Relaxed structures from a DFT study of the Ir vacancy on fcc Ir(331)

They can include metastable forms and reference structures, such as a clean host or a free molecule. Learned potentials proposed many of the starting structures, and made any amorphous part.

A slab (Ir76), relaxed in r2SCAN with the first 35 atoms held:
76
Lattice="9.5158 5.9255 0 -9.5158 5.9255 0 0 0 24" pbc="T T F"
Ir -4.078 4.054 6.5
Ir -1.359 4.054 6.5
Ir 1.359 4.054 6.5
Ir 4.078 4.054 6.5
Ir -2.719 9.98 6.5
Ir 0 9.98 6.5
Ir 2.719 9.98 6.5
Ir -2.719 1.871 7.382
Ir 0 1.871 7.382
Ir 2.719 1.871 7.382
Ir -4.078 7.797 7.382
Ir -1.359 7.797 7.382
Ir 1.359 7.797 7.382
Ir 4.078 7.797 7.382
Ir -8.156 5.614 8.264
Ir -5.438 5.614 8.264
Ir -2.719 5.614 8.264
Ir 0 5.614 8.264
Ir 2.719 5.614 8.264
Ir 5.438 5.614 8.264
Ir 8.156 5.614 8.264
Ir -4.078 3.431 9.146
Ir -1.359 3.431 9.146
Ir 1.359 3.431 9.146
Ir 4.078 3.431 9.146
Ir -2.719 9.356 9.146
Ir 0 9.356 9.146
Ir 2.719 9.356 9.146
Ir 0 1.248 10.028
Ir -6.797 7.173 10.028
Ir -4.078 7.173 10.028
Ir -1.359 7.173 10.028
Ir 1.359 7.173 10.028
Ir 4.078 7.173 10.028
Ir 6.797 7.173 10.028
Ir -5.438 5.006 10.9
Ir -2.719 5.001 10.898
Ir 0.001 5.008 10.893
Ir 2.719 4.999 10.904
Ir 5.437 5.008 10.893
Ir -1.359 10.927 10.898
Ir 1.361 10.931 10.9
Ir -4.076 2.854 11.745
Ir -1.355 2.854 11.744
Ir 1.365 2.851 11.745
Ir 4.074 2.85 11.745
Ir -2.722 8.78 11.744
Ir -0.001 8.779 11.745
Ir 2.719 8.784 11.742
Ir 0.018 0.655 12.633
Ir -4.095 6.58 12.633
Ir -1.352 6.573 12.62
Ir 1.362 6.588 12.621
Ir 4.077 6.588 12.621
Ir 6.791 6.573 12.62
Ir -6.796 6.56 12.698
Ir -2.713 4.326 13.598
Ir 0.012 4.342 13.595
Ir 2.72 4.33 13.628
Ir 5.427 4.342 13.595
Ir -5.441 4.374 13.568
Ir -1.364 10.252 13.598
Ir 1.364 10.299 13.568
Ir 1.353 2.161 14.338
Ir -5.429 8.087 14.338
Ir 2.72 8.135 14.348
Ir -1.358 2.199 14.353
Ir -2.718 8.125 14.353
Ir 0.019 8.118 14.36
Ir 5.42 8.118 14.36
Ir -0.073 0.076 15.135
Ir -4.003 6.002 15.135
Ir -1.362 6.009 15.144
Ir 1.347 6.009 15.148
Ir 4.093 6.009 15.148
Ir 6.802 6.009 15.144

A slab (Ir76), relaxed in r2SCAN with the first 35 atoms held:
76
Lattice="9.5158 5.9255 0 -9.5158 5.9255 0 0 0 24" pbc="T T F"
Ir -4.078 4.054 6.5
Ir -1.359 4.054 6.5
Ir 1.359 4.054 6.5
Ir 4.078 4.054 6.5
Ir -2.719 9.98 6.5
Ir 0 9.98 6.5
Ir 2.719 9.98 6.5
Ir -2.719 1.871 7.382
Ir 0 1.871 7.382
Ir 2.719 1.871 7.382
Ir -4.078 7.797 7.382
Ir -1.359 7.797 7.382
Ir 1.359 7.797 7.382
Ir 4.078 7.797 7.382
Ir -8.156 5.614 8.264
Ir -5.438 5.614 8.264
Ir -2.719 5.614 8.264
Ir 0 5.614 8.264
Ir 2.719 5.614 8.264
Ir 5.438 5.614 8.264
Ir 8.156 5.614 8.264
Ir -4.078 3.431 9.146
Ir -1.359 3.431 9.146
Ir 1.359 3.431 9.146
Ir 4.078 3.431 9.146
Ir -2.719 9.356 9.146
Ir 0 9.356 9.146
Ir 2.719 9.356 9.146
Ir 0 1.248 10.028
Ir -6.797 7.173 10.028
Ir -4.078 7.173 10.028
Ir -1.359 7.173 10.028
Ir 1.359 7.173 10.028
Ir 4.078 7.173 10.028
Ir 6.797 7.173 10.028
Ir -5.438 5.011 10.887
Ir -2.712 5.001 10.895
Ir 0.001 5.001 10.902
Ir 2.722 4.999 10.894
Ir 5.433 4.998 10.894
Ir -1.362 10.927 10.902
Ir 1.351 10.927 10.895
Ir -4.08 2.863 11.742
Ir 2.718 8.789 11.742
Ir -1.368 2.843 11.758
Ir 4.077 2.831 11.791
Ir 1.374 2.85 11.751
Ir -2.735 8.776 11.751
Ir 0.006 8.769 11.758
Ir 0.007 0.645 12.624
Ir -6.772 6.604 12.638
Ir -4.106 6.604 12.638
Ir -1.37 6.571 12.624
Ir 1.367 6.572 12.618
Ir 4.076 6.589 12.613
Ir 6.786 6.572 12.618
Ir -2.724 4.344 13.627
Ir -0.006 4.346 13.611
Ir 2.715 4.325 13.574
Ir 5.437 4.325 13.574
Ir -5.439 4.371 13.584
Ir -1.357 10.271 13.611
Ir 1.361 10.27 13.628
Ir 1.355 2.18 14.331
Ir -2.718 8.106 14.331
Ir 2.711 8.101 14.35
Ir 5.442 8.101 14.35
Ir -1.353 2.174 14.367
Ir -0.01 8.1 14.367
Ir 4.076 5.968 15.117
Ir -6.767 6.058 15.108
Ir -4.113 6.058 15.108
Ir -0.001 0.084 15.158
Ir -1.363 6.009 15.158
Ir 1.363 5.987 15.153
Ir 6.79 5.987 15.153

A slab (Ir76), relaxed in r2SCAN with the first 35 atoms held:
76
Lattice="9.5158 5.9255 0 -9.5158 5.9255 0 0 0 24" pbc="T T F"
Ir -4.078 4.054 6.5
Ir -1.359 4.054 6.5
Ir 1.359 4.054 6.5
Ir 4.078 4.054 6.5
Ir -2.719 9.98 6.5
Ir 0 9.98 6.5
Ir 2.719 9.98 6.5
Ir -2.719 1.871 7.382
Ir 0 1.871 7.382
Ir 2.719 1.871 7.382
Ir -4.078 7.797 7.382
Ir -1.359 7.797 7.382
Ir 1.359 7.797 7.382
Ir 4.078 7.797 7.382
Ir -8.156 5.614 8.264
Ir -5.438 5.614 8.264
Ir -2.719 5.614 8.264
Ir 0 5.614 8.264
Ir 2.719 5.614 8.264
Ir 5.438 5.614 8.264
Ir 8.156 5.614 8.264
Ir -4.078 3.431 9.146
Ir -1.359 3.431 9.146
Ir 1.359 3.431 9.146
Ir 4.078 3.431 9.146
Ir -2.719 9.356 9.146
Ir 0 9.356 9.146
Ir 2.719 9.356 9.146
Ir 0 1.248 10.028
Ir -6.797 7.173 10.028
Ir -4.078 7.173 10.028
Ir -1.359 7.173 10.028
Ir 1.359 7.173 10.028
Ir 4.078 7.173 10.028
Ir 6.797 7.173 10.028
Ir -5.436 5.006 10.9
Ir -2.72 5.006 10.9
Ir -0.003 4.993 10.907
Ir 2.733 4.993 10.91
Ir 5.438 5.001 10.919
Ir -1.373 10.918 10.91
Ir 1.363 10.919 10.907
Ir 1.359 2.845 11.743
Ir -4.078 2.862 11.736
Ir 0.001 8.771 11.743
Ir -1.362 2.848 11.754
Ir 4.091 2.873 11.768
Ir -2.732 8.798 11.768
Ir 2.722 8.774 11.754
Ir 0.004 0.654 12.628
Ir -6.795 6.588 12.616
Ir -4.078 6.614 12.623
Ir -1.361 6.588 12.616
Ir 1.356 6.58 12.628
Ir 4.091 6.558 12.614
Ir 6.784 6.558 12.614
Ir -5.448 4.337 13.602
Ir -2.708 4.337 13.602
Ir 0.01 4.327 13.617
Ir 2.727 4.343 13.591
Ir -1.367 10.269 13.591
Ir 1.349 10.252 13.617
Ir -5.402 8.127 14.347
Ir -2.755 8.127 14.347
Ir 5.438 8.071 14.326
Ir -1.389 2.15 14.368
Ir 1.37 2.183 14.352
Ir -0.01 8.108 14.352
Ir 2.748 8.075 14.368
Ir 4.125 5.922 15.073
Ir 6.75 5.921 15.073
Ir -6.792 6.025 15.133
Ir -4.078 5.996 15.146
Ir -1.364 6.025 15.133
Ir 0.008 0.059 15.153
Ir 1.351 5.985 15.153

A slab (Ir179), relaxed in r2SCAN with the first 108 atoms held:
179
Lattice="8.1564 11.851 0 -8.1564 11.851 0 0 0 27" pbc="T T F"
Ir -2.719 6.861 6.5
Ir 0 6.861 6.5
Ir 2.719 6.861 6.5
Ir -6.797 12.787 6.5
Ir -4.078 12.787 6.5
Ir -1.359 12.787 6.5
Ir 1.359 12.787 6.5
Ir 4.078 12.787 6.5
Ir 6.797 12.787 6.5
Ir -2.719 18.712 6.5
Ir 0 18.712 6.5
Ir 2.719 18.712 6.5
Ir -1.359 4.678 7.382
Ir 1.359 4.678 7.382
Ir -5.438 10.604 7.382
Ir -2.719 10.604 7.382
Ir 0 10.604 7.382
Ir 2.719 10.604 7.382
Ir 5.438 10.603 7.382
Ir -4.078 16.529 7.382
Ir -1.359 16.529 7.382
Ir 1.359 16.529 7.382
Ir 4.078 16.529 7.382
Ir 0 22.454 7.382
Ir 0 2.495 8.264
Ir -4.078 8.421 8.264
Ir -1.359 8.421 8.264
Ir 1.359 8.421 8.264
Ir 4.078 8.421 8.264
Ir -5.438 14.346 8.264
Ir -2.719 14.346 8.264
Ir 0 14.346 8.264
Ir 2.719 14.346 8.264
Ir 5.438 14.346 8.264
Ir -1.359 20.271 8.264
Ir 1.359 20.271 8.264
Ir -2.719 6.237 9.146
Ir 0 6.237 9.146
Ir 2.719 6.237 9.146
Ir -6.797 12.163 9.146
Ir -4.078 12.163 9.146
Ir -1.359 12.163 9.146
Ir 1.359 12.163 9.146
Ir 4.078 12.163 9.146
Ir 6.797 12.163 9.146
Ir -2.719 18.088 9.146
Ir 0 18.088 9.146
Ir 2.719 18.088 9.146
Ir -1.359 4.054 10.028
Ir 1.359 4.054 10.028
Ir -5.438 9.98 10.028
Ir -2.719 9.98 10.028
Ir 0 9.98 10.028
Ir 2.719 9.98 10.028
Ir 5.438 9.98 10.028
Ir -4.078 15.905 10.028
Ir -1.359 15.905 10.028
Ir 1.359 15.905 10.028
Ir 4.078 15.905 10.028
Ir 0 21.831 10.028
Ir 0 1.871 10.911
Ir -4.078 7.797 10.911
Ir -1.359 7.797 10.911
Ir 1.359 7.797 10.911
Ir 4.078 7.797 10.911
Ir -5.438 13.722 10.911
Ir -2.719 13.722 10.911
Ir 0 13.722 10.911
Ir 2.719 13.722 10.911
Ir 5.438 13.722 10.911
Ir -1.359 19.648 10.911
Ir 1.359 19.648 10.911
Ir -2.719 5.614 11.793
Ir 0 5.614 11.793
Ir 2.719 5.614 11.793
Ir -6.797 11.539 11.793
Ir -4.078 11.539 11.793
Ir -1.359 11.539 11.793
Ir 1.359 11.539 11.793
Ir 4.078 11.539 11.793
Ir 6.797 11.539 11.793
Ir -2.719 17.465 11.793
Ir 0 17.465 11.793
Ir 2.719 17.465 11.793
Ir -1.359 3.431 12.675
Ir 1.359 3.431 12.675
Ir -5.438 9.356 12.675
Ir -2.719 9.356 12.675
Ir 0 9.356 12.675
Ir 2.719 9.356 12.675
Ir 5.438 9.356 12.675
Ir -4.078 15.282 12.675
Ir -1.359 15.282 12.675
Ir 1.359 15.282 12.675
Ir 4.078 15.282 12.675
Ir 0 21.207 12.675
Ir 0 1.248 13.557
Ir -4.078 7.173 13.557
Ir -1.359 7.173 13.557
Ir 1.359 7.173 13.557
Ir 4.078 7.173 13.557
Ir -5.438 13.098 13.557
Ir -2.719 13.098 13.557
Ir 0 13.098 13.557
Ir 2.719 13.098 13.557
Ir 5.438 13.098 13.557
Ir -1.359 19.024 13.557
Ir 1.359 19.024 13.557
Ir -2.721 5.003 14.444
Ir 0.001 5.005 14.438
Ir 2.719 4.997 14.45
Ir -6.795 10.932 14.445
Ir -4.08 10.932 14.445
Ir -1.358 10.926 14.446
Ir 1.357 10.928 14.444
Ir 4.08 10.928 14.444
Ir 6.796 10.926 14.446
Ir -2.719 16.856 14.438
Ir 0.002 16.854 14.444
Ir 2.719 16.856 14.447
Ir -1.359 2.842 15.294
Ir 1.363 2.836 15.296
Ir -5.438 8.771 15.292
Ir -2.716 8.767 15.3
Ir 0.003 8.763 15.298
Ir 2.719 8.764 15.295
Ir 5.435 8.763 15.298
Ir -4.082 14.687 15.296
Ir -1.36 14.693 15.294
Ir 1.359 14.694 15.298
Ir 4.079 14.694 15.298
Ir -0.003 20.618 15.3
Ir 0.019 0.63 16.171
Ir -1.355 6.544 16.17
Ir -4.077 6.564 16.163
Ir 1.36 6.553 16.166
Ir 4.077 6.553 16.165
Ir -5.438 12.459 16.243
Ir -2.738 12.481 16.172
Ir 0 12.486 16.157
Ir 2.719 12.482 16.158
Ir 5.438 12.486 16.157
Ir -1.364 18.395 16.17
Ir 1.358 18.416 16.163
Ir -6.798 10.277 17.124
Ir -4.077 10.277 17.123
Ir -2.725 4.322 17.169
Ir 0.001 4.32 17.159
Ir 2.719 4.301 17.177
Ir -1.35 10.23 17.152
Ir 1.37 10.245 17.157
Ir 4.067 10.245 17.157
Ir 6.787 10.23 17.151
Ir -2.72 16.172 17.159
Ir 0.006 16.173 17.169
Ir 2.719 16.183 17.16
Ir 1.353 2.137 17.883
Ir -1.363 2.173 17.899
Ir -5.438 8.12 17.886
Ir -2.724 8.087 17.906
Ir 0.002 8.082 17.904
Ir 2.719 8.074 17.907
Ir 5.435 8.082 17.904
Ir -4.072 13.989 17.883
Ir -1.356 14.024 17.899
Ir 1.375 14.008 17.902
Ir 4.063 14.008 17.902
Ir 0.005 19.938 17.907
Ir -4.083 6.001 18.697
Ir -1.36 5.988 18.702
Ir 1.36 5.979 18.702
Ir 4.078 5.979 18.702
Ir -2.648 11.914 18.677
Ir -0.009 11.914 18.69
Ir 2.719 11.907 18.695
Ir 5.447 11.914 18.69
Ir 8.087 11.914 18.677
Ir -1.358 17.839 18.702
Ir 1.364 17.852 18.697

A slab (Ir179), relaxed in r2SCAN with the first 108 atoms held:
179
Lattice="8.1564 11.851 0 -8.1564 11.851 0 0 0 27" pbc="T T F"
Ir -2.719 6.861 6.5
Ir 0 6.861 6.5
Ir 2.719 6.861 6.5
Ir -6.797 12.787 6.5
Ir -4.078 12.787 6.5
Ir -1.359 12.787 6.5
Ir 1.359 12.787 6.5
Ir 4.078 12.787 6.5
Ir 6.797 12.787 6.5
Ir -2.719 18.712 6.5
Ir 0 18.712 6.5
Ir 2.719 18.712 6.5
Ir -1.359 4.678 7.382
Ir 1.359 4.678 7.382
Ir -5.438 10.604 7.382
Ir -2.719 10.604 7.382
Ir 0 10.604 7.382
Ir 2.719 10.604 7.382
Ir 5.438 10.603 7.382
Ir -4.078 16.529 7.382
Ir -1.359 16.529 7.382
Ir 1.359 16.529 7.382
Ir 4.078 16.529 7.382
Ir 0 22.454 7.382
Ir 0 2.495 8.264
Ir -4.078 8.421 8.264
Ir -1.359 8.421 8.264
Ir 1.359 8.421 8.264
Ir 4.078 8.421 8.264
Ir -5.438 14.346 8.264
Ir -2.719 14.346 8.264
Ir 0 14.346 8.264
Ir 2.719 14.346 8.264
Ir 5.438 14.346 8.264
Ir -1.359 20.271 8.264
Ir 1.359 20.271 8.264
Ir -2.719 6.237 9.146
Ir 0 6.237 9.146
Ir 2.719 6.237 9.146
Ir -6.797 12.163 9.146
Ir -4.078 12.163 9.146
Ir -1.359 12.163 9.146
Ir 1.359 12.163 9.146
Ir 4.078 12.163 9.146
Ir 6.797 12.163 9.146
Ir -2.719 18.088 9.146
Ir 0 18.088 9.146
Ir 2.719 18.088 9.146
Ir -1.359 4.054 10.028
Ir 1.359 4.054 10.028
Ir -5.438 9.98 10.028
Ir -2.719 9.98 10.028
Ir 0 9.98 10.028
Ir 2.719 9.98 10.028
Ir 5.438 9.98 10.028
Ir -4.078 15.905 10.028
Ir -1.359 15.905 10.028
Ir 1.359 15.905 10.028
Ir 4.078 15.905 10.028
Ir 0 21.831 10.028
Ir 0 1.871 10.911
Ir -4.078 7.797 10.911
Ir -1.359 7.797 10.911
Ir 1.359 7.797 10.911
Ir 4.078 7.797 10.911
Ir -5.438 13.722 10.911
Ir -2.719 13.722 10.911
Ir 0 13.722 10.911
Ir 2.719 13.722 10.911
Ir 5.438 13.722 10.911
Ir -1.359 19.648 10.911
Ir 1.359 19.648 10.911
Ir -2.719 5.614 11.793
Ir 0 5.614 11.793
Ir 2.719 5.614 11.793
Ir -6.797 11.539 11.793
Ir -4.078 11.539 11.793
Ir -1.359 11.539 11.793
Ir 1.359 11.539 11.793
Ir 4.078 11.539 11.793
Ir 6.797 11.539 11.793
Ir -2.719 17.465 11.793
Ir 0 17.465 11.793
Ir 2.719 17.465 11.793
Ir -1.359 3.431 12.675
Ir 1.359 3.431 12.675
Ir -5.438 9.356 12.675
Ir -2.719 9.356 12.675
Ir 0 9.356 12.675
Ir 2.719 9.356 12.675
Ir 5.438 9.356 12.675
Ir -4.078 15.282 12.675
Ir -1.359 15.282 12.675
Ir 1.359 15.282 12.675
Ir 4.078 15.282 12.675
Ir 0 21.207 12.675
Ir 0 1.248 13.557
Ir -4.078 7.173 13.557
Ir -1.359 7.173 13.557
Ir 1.359 7.173 13.557
Ir 4.078 7.173 13.557
Ir -5.438 13.098 13.557
Ir -2.719 13.098 13.557
Ir 0 13.098 13.557
Ir 2.719 13.098 13.557
Ir 5.438 13.098 13.557
Ir -1.359 19.024 13.557
Ir 1.359 19.024 13.557
Ir -2.719 5.003 14.445
Ir 0.001 5.003 14.446
Ir -4.078 10.932 14.447
Ir -1.359 10.932 14.447
Ir 4.078 10.929 14.446
Ir 6.797 10.929 14.446
Ir 2.718 16.854 14.446
Ir 2.733 4.993 14.454
Ir -6.802 10.918 14.451
Ir 1.365 10.918 14.452
Ir -2.719 16.846 14.467
Ir -0.014 16.844 14.454
Ir -1.361 2.842 15.299
Ir 1.355 2.835 15.292
Ir -5.438 8.768 15.302
Ir -2.719 8.77 15.3
Ir 0.001 8.767 15.302
Ir 2.723 8.758 15.301
Ir 5.438 8.771 15.282
Ir -4.066 14.708 15.315
Ir -1.371 14.708 15.315
Ir 1.364 14.686 15.292
Ir 4.08 14.693 15.299
Ir -0.004 20.609 15.301
Ir 0.001 0.632 16.168
Ir 4.094 6.536 16.156
Ir -4.076 6.56 16.161
Ir -1.361 6.56 16.161
Ir 1.361 6.557 16.169
Ir -5.444 12.486 16.154
Ir -2.719 12.517 16.166
Ir 0.007 12.486 16.154
Ir 2.718 12.483 16.168
Ir 5.438 12.481 16.164
Ir -1.375 18.387 16.156
Ir 1.358 18.408 16.169
Ir 2.726 4.325 17.142
Ir -0.006 16.176 17.143
Ir -2.719 4.325 17.16
Ir 0.018 4.318 17.155
Ir -6.8 10.237 17.179
Ir 1.363 10.237 17.18
Ir 4.078 10.238 17.168
Ir 6.797 10.238 17.168
Ir -4.08 10.251 17.157
Ir -1.357 10.251 17.157
Ir 2.701 16.169 17.154
Ir -1.371 2.157 17.905
Ir 1.372 2.165 17.896
Ir 5.438 8.048 17.871
Ir -5.438 8.079 17.905
Ir -2.718 8.091 17.903
Ir 0.001 8.079 17.906
Ir 2.739 8.055 17.912
Ir -4.05 14.025 17.888
Ir -1.388 14.026 17.887
Ir 1.348 14.016 17.896
Ir 4.09 14.008 17.905
Ir -0.019 19.906 17.912
Ir -4.027 17.757 18.615
Ir -1.41 17.757 18.615
Ir 0.005 0.059 18.699
Ir -4.07 5.985 18.695
Ir -1.367 5.985 18.695
Ir 1.355 5.97 18.7
Ir -5.436 11.938 18.682
Ir -2.718 11.921 18.699
Ir -0.002 11.938 18.682
Ir 2.714 11.91 18.699
Ir 5.438 11.907 18.701
Ir 1.365 17.821 18.7

A slab (Ir179), relaxed in r2SCAN with the first 108 atoms held:
179
Lattice="8.1564 11.851 0 -8.1564 11.851 0 0 0 27" pbc="T T F"
Ir -2.719 6.861 6.5
Ir 0 6.861 6.5
Ir 2.719 6.861 6.5
Ir -6.797 12.787 6.5
Ir -4.078 12.787 6.5
Ir -1.359 12.787 6.5
Ir 1.359 12.787 6.5
Ir 4.078 12.787 6.5
Ir 6.797 12.787 6.5
Ir -2.719 18.712 6.5
Ir 0 18.712 6.5
Ir 2.719 18.712 6.5
Ir -1.359 4.678 7.382
Ir 1.359 4.678 7.382
Ir -5.438 10.604 7.382
Ir -2.719 10.604 7.382
Ir 0 10.604 7.382
Ir 2.719 10.604 7.382
Ir 5.438 10.603 7.382
Ir -4.078 16.529 7.382
Ir -1.359 16.529 7.382
Ir 1.359 16.529 7.382
Ir 4.078 16.529 7.382
Ir 0 22.454 7.382
Ir 0 2.495 8.264
Ir -4.078 8.421 8.264
Ir -1.359 8.421 8.264
Ir 1.359 8.421 8.264
Ir 4.078 8.421 8.264
Ir -5.438 14.346 8.264
Ir -2.719 14.346 8.264
Ir 0 14.346 8.264
Ir 2.719 14.346 8.264
Ir 5.438 14.346 8.264
Ir -1.359 20.271 8.264
Ir 1.359 20.271 8.264
Ir -2.719 6.237 9.146
Ir 0 6.237 9.146
Ir 2.719 6.237 9.146
Ir -6.797 12.163 9.146
Ir -4.078 12.163 9.146
Ir -1.359 12.163 9.146
Ir 1.359 12.163 9.146
Ir 4.078 12.163 9.146
Ir 6.797 12.163 9.146
Ir -2.719 18.088 9.146
Ir 0 18.088 9.146
Ir 2.719 18.088 9.146
Ir -1.359 4.054 10.028
Ir 1.359 4.054 10.028
Ir -5.438 9.98 10.028
Ir -2.719 9.98 10.028
Ir 0 9.98 10.028
Ir 2.719 9.98 10.028
Ir 5.438 9.98 10.028
Ir -4.078 15.905 10.028
Ir -1.359 15.905 10.028
Ir 1.359 15.905 10.028
Ir 4.078 15.905 10.028
Ir 0 21.831 10.028
Ir 0 1.871 10.911
Ir -4.078 7.797 10.911
Ir -1.359 7.797 10.911
Ir 1.359 7.797 10.911
Ir 4.078 7.797 10.911
Ir -5.438 13.722 10.911
Ir -2.719 13.722 10.911
Ir 0 13.722 10.911
Ir 2.719 13.722 10.911
Ir 5.438 13.722 10.911
Ir -1.359 19.648 10.911
Ir 1.359 19.648 10.911
Ir -2.719 5.614 11.793
Ir 0 5.614 11.793
Ir 2.719 5.614 11.793
Ir -6.797 11.539 11.793
Ir -4.078 11.539 11.793
Ir -1.359 11.539 11.793
Ir 1.359 11.539 11.793
Ir 4.078 11.539 11.793
Ir 6.797 11.539 11.793
Ir -2.719 17.465 11.793
Ir 0 17.465 11.793
Ir 2.719 17.465 11.793
Ir -1.359 3.431 12.675
Ir 1.359 3.431 12.675
Ir -5.438 9.356 12.675
Ir -2.719 9.356 12.675
Ir 0 9.356 12.675
Ir 2.719 9.356 12.675
Ir 5.438 9.356 12.675
Ir -4.078 15.282 12.675
Ir -1.359 15.282 12.675
Ir 1.359 15.282 12.675
Ir 4.078 15.282 12.675
Ir 0 21.207 12.675
Ir 0 1.248 13.557
Ir -4.078 7.173 13.557
Ir -1.359 7.173 13.557
Ir 1.359 7.173 13.557
Ir 4.078 7.173 13.557
Ir -5.438 13.098 13.557
Ir -2.719 13.098 13.557
Ir 0 13.098 13.557
Ir 2.719 13.098 13.557
Ir 5.438 13.098 13.557
Ir -1.359 19.024 13.557
Ir 1.359 19.024 13.557
Ir 0 5.003 14.446
Ir 2.719 5.003 14.446
Ir -1.36 10.928 14.446
Ir 1.359 10.929 14.445
Ir 4.079 10.928 14.446
Ir 0 16.857 14.447
Ir 2.719 16.857 14.447
Ir -2.713 4.992 14.452
Ir -6.797 10.92 14.467
Ir -4.093 10.918 14.454
Ir 6.811 10.918 14.454
Ir -2.724 16.843 14.452
Ir -1.355 2.833 15.301
Ir 1.359 2.845 15.282
Ir -5.449 8.782 15.315
Ir -2.714 8.76 15.292
Ir 0.001 8.767 15.299
Ir 2.717 8.767 15.299
Ir 5.433 8.76 15.292
Ir -4.082 14.684 15.301
Ir -1.36 14.693 15.302
Ir 1.359 14.696 15.3
Ir 4.079 14.693 15.302
Ir 0.012 20.633 15.315
Ir 0.016 0.61 16.156
Ir -4.071 6.56 16.154
Ir -1.36 6.558 16.169
Ir 1.359 6.555 16.164
Ir 4.079 6.558 16.168
Ir -5.453 12.461 16.156
Ir -2.72 12.482 16.169
Ir 0.002 12.485 16.161
Ir 2.717 12.485 16.161
Ir 5.439 12.482 16.169
Ir -1.366 18.411 16.154
Ir 1.359 18.442 16.166
Ir -4.085 10.25 17.142
Ir 6.804 10.25 17.142
Ir -2.715 4.31 17.179
Ir 0 4.312 17.168
Ir 2.719 4.312 17.168
Ir -1.377 10.242 17.155
Ir 4.096 10.242 17.155
Ir 1.36 10.251 17.16
Ir -2.722 16.161 17.179
Ir -0.002 16.176 17.157
Ir 2.721 16.176 17.157
Ir -1.34 2.129 17.912
Ir 1.359 2.122 17.871
Ir -5.466 8.099 17.888
Ir -2.731 8.09 17.896
Ir 0.012 8.082 17.905
Ir 2.707 8.082 17.905
Ir 5.45 8.09 17.896
Ir -4.098 13.98 17.912
Ir -1.36 14.003 17.906
Ir 1.359 14.015 17.903
Ir 4.079 14.003 17.906
Ir 0.028 19.95 17.888
Ir -8.105 11.83 18.615
Ir -5.488 11.831 18.615
Ir -4.08 6.011 18.682
Ir -1.364 5.984 18.699
Ir 1.36 5.981 18.701
Ir 4.083 5.984 18.699
Ir -2.714 11.895 18.7
Ir 0.008 11.909 18.695
Ir 2.711 11.909 18.695
Ir 5.433 11.895 18.7
Ir 1.36 17.845 18.699
Ir -1.358 17.862 18.682
